Relaxed structures: C2/m NbSb2(001) on Im-3m W(110)

3 cells of NbSb2(001) on 8 of W(110), with [110] along [1-1-1]; the film is strained by +0.5% and −0.3% in the plane and −0.1% along its normal. The learned potential PET-MAD placed the film on the substrate, for up to three pairs of terminations. DFT then relaxed up to 6 Å on each side of the interface, with the rest of the substrate held and the rest of the film rigid, and the same atoms of each slab alone.

The interface (12 Nb, 24 Sb and 48 W atoms), relaxed in r2SCAN+rVV10:
84
Lattice="5.4713 0 0 1.8238 10.3168 0 0 0 40.32" pbc="T T F"
W 0.913 1.292 7.273
W 3.648 1.292 7.273
W 2.737 3.872 7.273
W 5.472 3.872 7.273
W 1.825 6.451 7.273
W 4.56 6.451 7.273
W 3.648 9.03 7.273
W 6.384 9.03 7.273
W 0.001 0.001 9.424
W 2.737 0.001 9.424
W 1.825 2.58 9.424
W 4.561 2.58 9.424
W 0.913 5.16 9.424
W 3.649 5.16 9.424
W 2.737 7.739 9.424
W 5.472 7.739 9.424
W 0.912 1.29 11.652
W 3.647 1.29 11.652
W 2.736 3.869 11.652
W 5.471 3.869 11.652
W 1.824 6.448 11.652
W 4.559 6.448 11.652
W 3.647 9.027 11.652
W 6.383 9.027 11.652
W 0.004 0.005 13.88
W 2.742 0.003 13.877
W 1.825 2.585 13.887
W 4.56 2.588 13.888
W 0.912 5.152 13.892
W 3.645 5.158 13.895
W 2.735 7.734 13.878
W 5.479 7.731 13.879
W 0.913 1.296 16.106
W 3.651 1.293 16.111
W 2.734 3.857 16.146
W 5.47 3.866 16.143
W 1.818 6.434 16.138
W 4.556 6.447 16.114
W 3.659 9.025 16.074
W 6.393 9.019 16.107
W 0.009 0.014 18.289
W 3.666 5.183 18.338
W 5.515 7.728 18.348
W 2.815 7.779 18.28
W 4.546 10.282 18.281
W 1.813 2.558 18.375
W 4.548 2.554 18.365
W 0.929 5.162 18.376
Nb 1.755 6.976 20.527
Nb 4.078 0.33 20.581
Nb 2.97 3.728 20.574
Sb 4.514 6.205 20.833
Sb 3.176 9.594 20.758
Sb 5.708 2.742 20.938
Sb 6.063 8.657 22.67
Sb 3.014 1.812 22.753
Sb 1.834 5.222 22.772
Nb 0.232 0.803 23.156
Nb 4.522 4.253 23.182
Nb 3.277 7.7 23.164
Sb 5.959 2.817 25.162
Sb 4.743 6.256 25.162
Sb 3.527 9.695 25.162
Sb 4.283 0.343 25.665
Sb 3.067 3.782 25.665
Sb 1.851 7.221 25.665
Nb 4.532 2.355 27.651
Nb 3.316 5.794 27.651
Nb 2.1 9.233 27.651
Sb 1.763 1.359 28.234
Sb 6.019 4.798 28.234
Sb 4.803 8.237 28.234
Sb 4.527 0.413 29.861
Sb 3.311 3.852 29.861
Sb 2.095 7.291 29.861
Nb 0.543 2.87 30.414
Nb 4.799 6.309 30.414
Nb 3.583 9.748 30.414
Sb 2.096 1.488 32.395
Sb 0.88 4.927 32.395
Sb 5.135 8.366 32.395
Sb 4.907 2.476 33.097
Sb 3.691 5.915 33.097
Sb 2.475 9.354 33.097

The strained slab of C2/m NbSb2(001) alone (12 Nb and 24 Sb atoms), relaxed in r2SCAN+rVV10:
36
Lattice="5.4713 0 0 1.8238 10.3168 0 0 0 25.6" pbc="T T F"
Nb 4.465 0.331 6.649
Sb 5.885 2.768 6.582
Nb 3.249 3.77 6.649
Sb 4.669 6.207 6.582
Nb 2.033 7.209 6.649
Sb 3.453 9.646 6.582
Sb 3.007 1.749 8.562
Sb 1.791 5.188 8.562
Sb 6.046 8.627 8.562
Nb 0.246 0.768 8.992
Nb 4.501 4.207 8.992
Nb 3.285 7.646 8.992
Sb 0.501 2.777 11.047
Sb 4.757 6.216 11.047
Sb 3.541 9.654 11.047
Sb 4.296 0.302 11.55
Sb 3.081 3.741 11.55
Sb 1.865 7.18 11.55
Nb 4.546 2.314 13.536
Nb 3.33 5.753 13.536
Nb 2.114 9.192 13.536
Sb 1.777 1.319 14.119
Sb 6.033 4.757 14.119
Sb 4.817 8.196 14.119
Sb 4.541 0.372 15.745
Sb 3.325 3.811 15.745
Sb 2.109 7.25 15.745
Nb 0.557 2.829 16.299
Nb 4.813 6.268 16.299
Nb 3.597 9.707 16.299
Sb 2.109 1.448 18.28
Sb 0.894 4.886 18.28
Sb 5.149 8.325 18.28
Sb 4.921 2.435 18.981
Sb 3.705 5.874 18.981
Sb 2.489 9.313 18.981

The interface (12 Nb, 24 Sb and 48 W atoms), relaxed in r2SCAN+rVV10:
84
Lattice="5.4713 0 0 1.8238 10.3168 0 0 0 38.4" pbc="T T F"
W 0.913 1.292 6.547
W 3.648 1.292 6.547
W 2.737 3.872 6.547
W 5.472 3.872 6.547
W 1.825 6.451 6.547
W 4.56 6.451 6.547
W 3.648 9.03 6.547
W 6.384 9.03 6.547
W 0.001 0.001 8.698
W 2.737 0.001 8.698
W 1.825 2.58 8.698
W 4.561 2.58 8.698
W 0.913 5.16 8.698
W 3.649 5.16 8.698
W 2.737 7.739 8.698
W 5.472 7.739 8.698
W 0.912 1.29 10.926
W 3.647 1.29 10.926
W 2.736 3.869 10.926
W 5.471 3.869 10.926
W 1.824 6.448 10.926
W 4.559 6.448 10.926
W 3.647 9.027 10.926
W 6.383 9.027 10.926
W 3.639 5.16 13.149
W 1.819 2.573 13.157
W 4.557 2.571 13.162
W 6.377 5.159 13.15
W 2.731 7.745 13.163
W 5.468 7.74 13.162
W 1.823 10.312 13.162
W 4.558 10.314 13.165
W 0.935 1.279 15.405
W 3.657 1.286 15.409
W 2.724 3.872 15.38
W 5.458 3.867 15.366
W 4.537 6.44 15.367
W 1.807 6.451 15.398
W 3.645 9.027 15.415
W 6.378 9.045 15.403
W 5.392 7.695 17.548
W 1.798 2.609 17.56
W 4.586 2.595 17.575
W 3.64 5.15 17.552
W 6.345 5.156 17.582
W 2.679 7.718 17.621
W 1.863 10.314 17.6
W 4.552 10.298 17.72
Sb 3.266 2.001 19.844
Sb 6.279 9.018 19.782
Sb 2.239 5.736 19.899
Sb 4.85 6.421 20.014
Sb 6.006 3.084 20.136
Sb 3.422 9.93 20.311
Nb 6.257 5.069 22.191
Nb 1.925 1.643 22.27
Nb 4.979 8.508 22.257
Sb 3.436 4.09 22.832
Sb 4.618 0.643 22.853
Sb 2.199 7.532 22.854
Sb 0.682 3.134 24.421
Sb 4.945 6.543 24.402
Sb 3.72 9.996 24.435
Nb 3.364 2.129 25.009
Nb 2.148 5.568 25.009
Nb 6.403 9.007 25.009
Sb 4.827 0.694 26.998
Sb 3.611 4.133 26.998
Sb 2.395 7.572 26.998
Sb 1.935 1.659 27.502
Sb 6.19 5.098 27.502
Sb 4.974 8.536 27.502
Nb 3.402 0.229 29.53
Nb 2.187 3.667 29.53
Nb 6.442 7.106 29.53
Sb 4.923 2.702 29.977
Sb 3.708 6.141 29.977
Sb 2.492 9.579 29.977
Nb 4.775 0.715 31.93
Sb 2.116 1.711 31.874
Nb 3.559 4.154 31.93
Sb 6.371 5.15 31.874
Nb 2.343 7.593 31.93
Sb 5.155 8.589 31.874

The strained slab of C2/m NbSb2(001) alone (12 Nb and 24 Sb atoms), relaxed in r2SCAN+rVV10:
36
Lattice="5.4713 0 0 1.8238 10.3168 0 0 0 25.6" pbc="T T F"
Sb 2.948 2.015 6.629
Sb 1.733 5.454 6.629
Sb 5.988 8.893 6.629
Sb 5.783 3.019 7.4
Sb 4.567 6.458 7.4
Sb 3.351 9.897 7.4
Nb 1.902 1.644 9.312
Nb 6.158 5.083 9.312
Nb 4.942 8.522 9.312
Sb 4.598 0.657 9.866
Sb 3.382 4.096 9.866
Sb 2.166 7.535 9.866
Sb 0.654 3.138 11.501
Sb 4.91 6.577 11.501
Sb 3.694 10.016 11.501
Nb 3.348 2.145 12.059
Nb 2.132 5.584 12.059
Nb 6.388 9.023 12.059
Sb 4.811 0.711 14.049
Sb 3.595 4.149 14.049
Sb 2.38 7.588 14.049
Sb 1.919 1.675 14.552
Sb 6.175 5.114 14.552
Sb 4.959 8.553 14.552
Nb 3.387 0.245 16.58
Nb 2.171 3.684 16.58
Nb 6.426 7.123 16.58
Sb 4.908 2.718 17.027
Sb 3.692 6.157 17.027
Sb 2.476 9.596 17.027
Sb 2.1 1.727 18.924
Sb 6.356 5.166 18.924
Sb 5.14 8.605 18.924
Nb 4.759 0.732 18.98
Nb 3.543 4.171 18.98
Nb 2.328 7.61 18.98
